Relaxed structures from a DFT study of CH3C(CH3)C(CH3)CH3 adsorbed on Ru(10-15)

They can include metastable forms and reference structures, such as a clean host or a free molecule. Learned potentials proposed many of the starting structures, and made any amorphous part.

A slab (C6H12Ru80), relaxed in rev-vdW-DF2 with the first 40 atoms held:
98
Lattice="12.5651 0 0 -1.1695 10.7792 0 0 0 25" pbc="T T F"
Ru 6.883 0.747 6
Ru 6.591 3.442 6
Ru 6.299 6.136 6
Ru 6.006 8.831 6
Ru 0.308 0.034 6.134
Ru 0.016 2.728 6.134
Ru -0.276 5.423 6.134
Ru -0.569 8.118 6.134
Ru 4.544 1.856 6.803
Ru 4.252 4.551 6.803
Ru 3.96 7.246 6.803
Ru 3.667 9.941 6.803
Ru 10.535 1.143 6.937
Ru 10.242 3.838 6.937
Ru 9.95 6.533 6.937
Ru 9.657 9.227 6.937
Ru 2.498 0.271 7.607
Ru 2.205 2.966 7.607
Ru 1.913 5.661 7.607
Ru 1.621 8.355 7.607
Ru 8.196 2.252 7.741
Ru 7.903 4.947 7.741
Ru 7.611 7.642 7.741
Ru 7.318 10.337 7.741
Ru 0.159 1.381 8.411
Ru -0.134 4.075 8.411
Ru -0.426 6.77 8.411
Ru -0.718 9.465 8.411
Ru 6.149 0.667 8.544
Ru 5.857 3.362 8.544
Ru 5.564 6.057 8.544
Ru 5.272 8.752 8.544
Ru 10.385 2.49 9.214
Ru 10.092 5.185 9.214
Ru 9.8 7.88 9.214
Ru 9.508 10.574 9.214
Ru 3.81 1.777 9.348
Ru 3.518 4.471 9.348
Ru 3.225 7.166 9.348
Ru 2.933 9.861 9.348
Ru 8.345 0.905 10.006
Ru 8.052 3.604 10.003
Ru 7.765 6.296 10.01
Ru 7.47 8.988 10.007
Ru 1.768 0.195 10.121
Ru 1.472 2.885 10.115
Ru 1.184 5.582 10.116
Ru 0.889 8.277 10.115
Ru 6.002 2.015 10.793
Ru 5.713 4.71 10.794
Ru 5.419 7.406 10.794
Ru 5.126 10.101 10.794
Ru 11.981 1.304 10.929
Ru 11.684 3.983 10.947
Ru 11.387 6.69 10.948
Ru 11.094 9.379 10.945
Ru 3.924 0.426 11.649
Ru 3.635 3.12 11.648
Ru 3.345 5.819 11.646
Ru 3.047 8.511 11.646
Ru 9.627 2.401 11.713
Ru 9.338 5.096 11.734
Ru 9.041 7.799 11.741
Ru 8.745 10.494 11.722
Ru 1.595 1.542 12.318
Ru 1.322 4.25 12.31
Ru 1.003 6.928 12.319
Ru 0.701 9.613 12.325
Ru 7.547 0.818 12.469
Ru 7.258 3.518 12.468
Ru 6.965 6.21 12.472
Ru 6.673 8.907 12.471
Ru 11.606 5.355 13.099
Ru 11.306 8.039 13.09
Ru 10.996 10.743 13.096
Ru 5.324 1.943 13.23
Ru 11.896 2.647 13.152
Ru 5.03 4.636 13.229
Ru 4.738 7.331 13.232
Ru 4.444 10.026 13.23
H 9.135 1.692 15.03
H 0.008 0.302 15.068
H 9.491 3.418 15.143
H 10.987 4.899 15.051
C 11.255 2.104 15.195
H 9.585 10.77 15.152
C -0.282 3.1 15.286
H 1.468 1.78 15.447
H 1.843 3.507 15.411
H 0.182 5.216 15.438
C 11.575 0.655 15.481
C 9.807 2.429 15.498
C 11.9 4.53 15.604
C 1.113 2.766 15.774
H 11.717 0.458 16.563
H 9.64 2.388 16.593
H 11.591 4.656 16.661
H 1.138 2.788 16.882

A slab (C6H12Ru80), relaxed in rev-vdW-DF2 with the first 40 atoms held:
98
Lattice="12.5651 0 0 -1.1695 10.7792 0 0 0 25" pbc="T T F"
Ru 6.883 0.747 6
Ru 6.591 3.442 6
Ru 6.299 6.136 6
Ru 6.006 8.831 6
Ru 0.308 0.034 6.134
Ru 0.016 2.728 6.134
Ru -0.276 5.423 6.134
Ru -0.569 8.118 6.134
Ru 4.544 1.856 6.803
Ru 4.252 4.551 6.803
Ru 3.96 7.246 6.803
Ru 3.667 9.941 6.803
Ru 10.535 1.143 6.937
Ru 10.242 3.838 6.937
Ru 9.95 6.533 6.937
Ru 9.657 9.227 6.937
Ru 2.498 0.271 7.607
Ru 2.205 2.966 7.607
Ru 1.913 5.661 7.607
Ru 1.621 8.355 7.607
Ru 8.196 2.252 7.741
Ru 7.903 4.947 7.741
Ru 7.611 7.642 7.741
Ru 7.318 10.337 7.741
Ru 0.159 1.381 8.411
Ru -0.134 4.075 8.411
Ru -0.426 6.77 8.411
Ru -0.718 9.465 8.411
Ru 6.149 0.667 8.544
Ru 5.857 3.362 8.544
Ru 5.564 6.057 8.544
Ru 5.272 8.752 8.544
Ru 10.385 2.49 9.214
Ru 10.092 5.185 9.214
Ru 9.8 7.88 9.214
Ru 9.508 10.574 9.214
Ru 3.81 1.777 9.348
Ru 3.518 4.471 9.348
Ru 3.225 7.166 9.348
Ru 2.933 9.861 9.348
Ru 8.347 0.909 10.011
Ru 8.049 3.6 10.017
Ru 7.761 6.298 10.016
Ru 7.469 8.994 10.012
Ru 1.768 0.191 10.113
Ru 1.471 2.885 10.109
Ru 1.183 5.584 10.111
Ru 0.891 8.276 10.113
Ru 6.004 2.022 10.792
Ru 5.705 4.715 10.775
Ru 5.425 7.406 10.788
Ru 5.121 10.101 10.789
Ru 11.967 1.299 10.934
Ru 11.675 3.993 10.934
Ru 11.383 6.688 10.934
Ru 11.091 9.384 10.934
Ru 3.624 3.118 11.618
Ru 3.355 5.791 11.646
Ru 3.923 0.424 11.651
Ru 9.621 2.412 11.747
Ru 9.329 5.103 11.745
Ru 9.041 7.799 11.748
Ru 3.049 8.51 11.653
Ru 8.748 10.495 11.746
Ru 1.574 1.53 12.324
Ru 1.289 4.228 12.316
Ru 0.993 6.922 12.325
Ru 0.702 9.616 12.326
Ru 7.545 0.823 12.468
Ru 7.246 3.525 12.469
Ru 6.984 6.226 12.46
Ru 6.675 8.917 12.466
Ru 11.887 2.655 13.079
Ru 11.595 5.346 13.08
Ru 11.304 8.041 13.078
Ru 11.007 10.738 13.078
Ru 5.302 1.924 13.238
Ru 4.709 7.355 13.239
Ru 4.443 10.035 13.221
Ru 5.008 4.66 13.327
H 2.639 4.851 15.129
H 5.29 7.404 15.208
H 4.777 1.81 15.304
H 2.694 3.092 15.289
C 4.655 4.003 15.402
H 7.449 4.348 15.407
C 5.426 5.216 15.42
H 7.396 6.115 15.424
C 3.156 4.027 15.641
H 3.691 6.577 15.571
H 6.359 2.63 15.663
C 4.775 6.541 15.744
C 5.274 2.688 15.811
C 6.894 5.209 15.802
H 2.951 4.121 16.726
H 4.948 6.83 16.8
H 5.075 2.472 16.881
H 6.996 5.21 16.906

A slab (C6H12Ru80), relaxed in rev-vdW-DF2 with the first 40 atoms held:
98
Lattice="12.5651 0 0 -1.1695 10.7792 0 0 0 25" pbc="T T F"
Ru 6.883 0.747 6
Ru 6.591 3.442 6
Ru 6.299 6.136 6
Ru 6.006 8.831 6
Ru 0.308 0.034 6.134
Ru 0.016 2.728 6.134
Ru -0.276 5.423 6.134
Ru -0.569 8.118 6.134
Ru 4.544 1.856 6.803
Ru 4.252 4.551 6.803
Ru 3.96 7.246 6.803
Ru 3.667 9.941 6.803
Ru 10.535 1.143 6.937
Ru 10.242 3.838 6.937
Ru 9.95 6.533 6.937
Ru 9.657 9.227 6.937
Ru 2.498 0.271 7.607
Ru 2.205 2.966 7.607
Ru 1.913 5.661 7.607
Ru 1.621 8.355 7.607
Ru 8.196 2.252 7.741
Ru 7.903 4.947 7.741
Ru 7.611 7.642 7.741
Ru 7.318 10.337 7.741
Ru 0.159 1.381 8.411
Ru -0.134 4.075 8.411
Ru -0.426 6.77 8.411
Ru -0.718 9.465 8.411
Ru 6.149 0.667 8.544
Ru 5.857 3.362 8.544
Ru 5.564 6.057 8.544
Ru 5.272 8.752 8.544
Ru 10.385 2.49 9.214
Ru 10.092 5.185 9.214
Ru 9.8 7.88 9.214
Ru 9.508 10.574 9.214
Ru 3.81 1.777 9.348
Ru 3.518 4.471 9.348
Ru 3.225 7.166 9.348
Ru 2.933 9.861 9.348
Ru 8.347 0.909 10.011
Ru 8.054 3.603 10.011
Ru 7.757 6.295 10.017
Ru 7.469 8.993 10.016
Ru 1.768 0.192 10.113
Ru 1.476 2.886 10.114
Ru 1.179 5.58 10.109
Ru 0.89 8.279 10.111
Ru 5.998 2.017 10.789
Ru 5.712 4.716 10.791
Ru 5.412 7.41 10.776
Ru 5.132 10.101 10.787
Ru 11.969 1.3 10.934
Ru 11.675 3.994 10.934
Ru 11.383 6.688 10.934
Ru 11.091 9.383 10.935
Ru 3.332 5.812 11.618
Ru 3.062 8.486 11.646
Ru 3.926 0.426 11.653
Ru 9.625 2.411 11.747
Ru 3.631 3.118 11.65
Ru 9.329 5.107 11.747
Ru 9.037 7.797 11.744
Ru 8.749 10.494 11.748
Ru 1.579 1.532 12.326
Ru 1.282 4.225 12.324
Ru 0.997 6.923 12.316
Ru 0.701 9.617 12.326
Ru 7.553 0.833 12.466
Ru 7.253 3.518 12.468
Ru 6.955 6.219 12.468
Ru 6.692 8.92 12.459
Ru 11.884 2.653 13.078
Ru 11.595 5.35 13.079
Ru 11.303 8.04 13.08
Ru 11.011 10.736 13.078
Ru 5.32 1.95 13.221
Ru 5.008 4.619 13.238
Ru 4.417 10.05 13.239
Ru 4.717 7.356 13.327
H 2.369 7.545 15.142
H 5.02 10.099 15.201
H 4.514 4.504 15.306
H 2.425 5.788 15.314
C 4.387 6.699 15.405
H 7.181 7.043 15.385
C 5.158 7.912 15.415
H 7.129 8.809 15.395
H 3.425 9.272 15.585
H 6.094 5.328 15.663
C 2.891 6.725 15.656
C 4.512 9.237 15.744
C 5.009 5.385 15.812
C 6.63 7.905 15.783
H 2.693 6.827 16.741
H 4.698 9.528 16.799
H 4.81 5.167 16.882
H 6.744 7.911 16.885

A slab (C6H12Ru80), relaxed in rev-vdW-DF2 with the first 40 atoms held:
98
Lattice="12.5651 0 0 -1.1695 10.7792 0 0 0 25" pbc="T T F"
Ru 6.883 0.747 6
Ru 6.591 3.442 6
Ru 6.299 6.136 6
Ru 6.006 8.831 6
Ru 0.308 0.034 6.134
Ru 0.016 2.728 6.134
Ru -0.276 5.423 6.134
Ru -0.569 8.118 6.134
Ru 4.544 1.856 6.803
Ru 4.252 4.551 6.803
Ru 3.96 7.246 6.803
Ru 3.667 9.941 6.803
Ru 10.535 1.143 6.937
Ru 10.242 3.838 6.937
Ru 9.95 6.533 6.937
Ru 9.657 9.227 6.937
Ru 2.498 0.271 7.607
Ru 2.205 2.966 7.607
Ru 1.913 5.661 7.607
Ru 1.621 8.355 7.607
Ru 8.196 2.252 7.741
Ru 7.903 4.947 7.741
Ru 7.611 7.642 7.741
Ru 7.318 10.337 7.741
Ru 0.159 1.381 8.411
Ru -0.134 4.075 8.411
Ru -0.426 6.77 8.411
Ru -0.718 9.465 8.411
Ru 6.149 0.667 8.544
Ru 5.857 3.362 8.544
Ru 5.564 6.057 8.544
Ru 5.272 8.752 8.544
Ru 10.385 2.49 9.214
Ru 10.092 5.185 9.214
Ru 9.8 7.88 9.214
Ru 9.508 10.574 9.214
Ru 3.81 1.777 9.348
Ru 3.518 4.471 9.348
Ru 3.225 7.166 9.348
Ru 2.933 9.861 9.348
Ru 8.349 0.905 10.009
Ru 8.052 3.598 10.002
Ru 7.762 6.296 10.008
Ru 7.47 8.992 10.008
Ru 1.766 0.189 10.115
Ru 1.475 2.885 10.115
Ru 1.178 5.579 10.116
Ru 0.891 8.272 10.121
Ru 6.005 2.016 10.795
Ru 5.711 4.71 10.793
Ru 5.418 7.405 10.794
Ru 5.127 10.1 10.793
Ru 11.972 1.298 10.948
Ru 11.682 4.005 10.946
Ru 11.397 6.689 10.927
Ru 11.095 9.386 10.944
Ru 3.926 0.424 11.646
Ru 3.637 3.119 11.644
Ru 3.342 5.816 11.649
Ru 3.045 8.51 11.649
Ru 9.627 2.416 11.731
Ru 9.338 5.108 11.714
Ru 9.041 7.796 11.726
Ru 8.749 10.493 11.74
Ru 1.589 1.529 12.319
Ru 1.323 4.216 12.313
Ru 1.008 6.913 12.319
Ru 0.7 9.621 12.326
Ru 7.551 0.821 12.472
Ru 7.259 3.513 12.469
Ru 6.963 6.213 12.469
Ru 6.673 8.903 12.471
Ru 11.908 2.651 13.102
Ru 11.288 8.04 13.095
Ru 11.016 10.739 13.088
Ru 5.324 1.942 13.231
Ru 5.032 4.636 13.229
Ru 11.598 5.358 13.161
Ru 4.737 7.331 13.23
Ru 4.444 10.025 13.23
H 9.217 4.355 15.006
H 8.747 6.053 15.047
H 10.338 7.887 14.953
H -0.029 2.763 15.051
C 10.884 5.781 15.217
H 10.735 3.067 15.323
C 11.996 4.88 15.294
H 1.574 4.617 15.423
H 1.096 6.316 15.405
H -0.472 7.619 15.432
C 9.46 5.324 15.461
C 11.063 7.244 15.543
C 11.753 3.413 15.56
C 0.802 5.322 15.768
H 11.935 3.154 16.622
H 9.274 5.252 16.552
H 10.755 7.474 16.582
H 0.831 5.336 16.876

A slab (C6H12Ru80), relaxed in rev-vdW-DF2 with the first 40 atoms held:
98
Lattice="12.5651 0 0 -1.1695 10.7792 0 0 0 25" pbc="T T F"
Ru 6.883 0.747 6
Ru 6.591 3.442 6
Ru 6.299 6.136 6
Ru 6.006 8.831 6
Ru 0.308 0.034 6.134
Ru 0.016 2.728 6.134
Ru -0.276 5.423 6.134
Ru -0.569 8.118 6.134
Ru 4.544 1.856 6.803
Ru 4.252 4.551 6.803
Ru 3.96 7.246 6.803
Ru 3.667 9.941 6.803
Ru 10.535 1.143 6.937
Ru 10.242 3.838 6.937
Ru 9.95 6.533 6.937
Ru 9.657 9.227 6.937
Ru 2.498 0.271 7.607
Ru 2.205 2.966 7.607
Ru 1.913 5.661 7.607
Ru 1.621 8.355 7.607
Ru 8.196 2.252 7.741
Ru 7.903 4.947 7.741
Ru 7.611 7.642 7.741
Ru 7.318 10.337 7.741
Ru 0.159 1.381 8.411
Ru -0.134 4.075 8.411
Ru -0.426 6.77 8.411
Ru -0.718 9.465 8.411
Ru 6.149 0.667 8.544
Ru 5.857 3.362 8.544
Ru 5.564 6.057 8.544
Ru 5.272 8.752 8.544
Ru 10.385 2.49 9.214
Ru 10.092 5.185 9.214
Ru 9.8 7.88 9.214
Ru 9.508 10.574 9.214
Ru 3.81 1.777 9.348
Ru 3.518 4.471 9.348
Ru 3.225 7.166 9.348
Ru 2.933 9.861 9.348
Ru 8.346 0.907 10.007
Ru 8.054 3.603 10.008
Ru 7.765 6.295 10.01
Ru 7.468 8.987 10.003
Ru 1.764 0.191 10.115
Ru 1.476 2.883 10.12
Ru 1.182 5.579 10.115
Ru 0.891 8.274 10.116
Ru 6.002 2.015 10.794
Ru 5.712 4.711 10.793
Ru 5.42 7.405 10.795
Ru 5.127 10.099 10.793
Ru 11.982 1.297 10.93
Ru 11.679 3.998 10.945
Ru 11.387 6.688 10.948
Ru 11.097 9.395 10.947
Ru 3.928 0.426 11.648
Ru 3.631 3.121 11.648
Ru 3.34 5.814 11.646
Ru 3.053 8.508 11.645
Ru 9.623 2.405 11.721
Ru 9.334 5.101 11.741
Ru 9.044 7.804 11.735
Ru 8.748 10.499 11.714
Ru 1.597 1.53 12.317
Ru 1.286 4.233 12.325
Ru 1.004 6.92 12.319
Ru 0.741 9.606 12.311
Ru 7.547 0.823 12.469
Ru 7.258 3.513 12.471
Ru 6.966 6.211 12.472
Ru 6.674 8.903 12.469
Ru 11.877 2.646 13.097
Ru 11.598 5.353 13.09
Ru 11.314 8.039 13.098
Ru 5.322 1.942 13.231
Ru 5.028 4.636 13.23
Ru 4.739 7.331 13.231
Ru 4.448 10.025 13.229
Ru 11.018 10.748 13.152
H 9.296 0.316 15.041
H -0.213 2.413 15.063
H 10.624 8.358 15.055
H 8.845 9.485 15.148
C 11.455 0.368 15.197
H 10.511 2.324 15.172
C -1.062 10.394 15.283
H 1.534 1.281 15.434
H -0.154 8.427 15.44
H 1.101 10.453 15.399
C 11.459 1.852 15.486
C 8.942 10.518 15.504
C 11.437 8.916 15.605
C 1.401 0.242 15.764
H 11.572 2.071 16.567
H 8.774 10.521 16.6
H 11.162 8.73 16.663
H 1.434 0.229 16.872
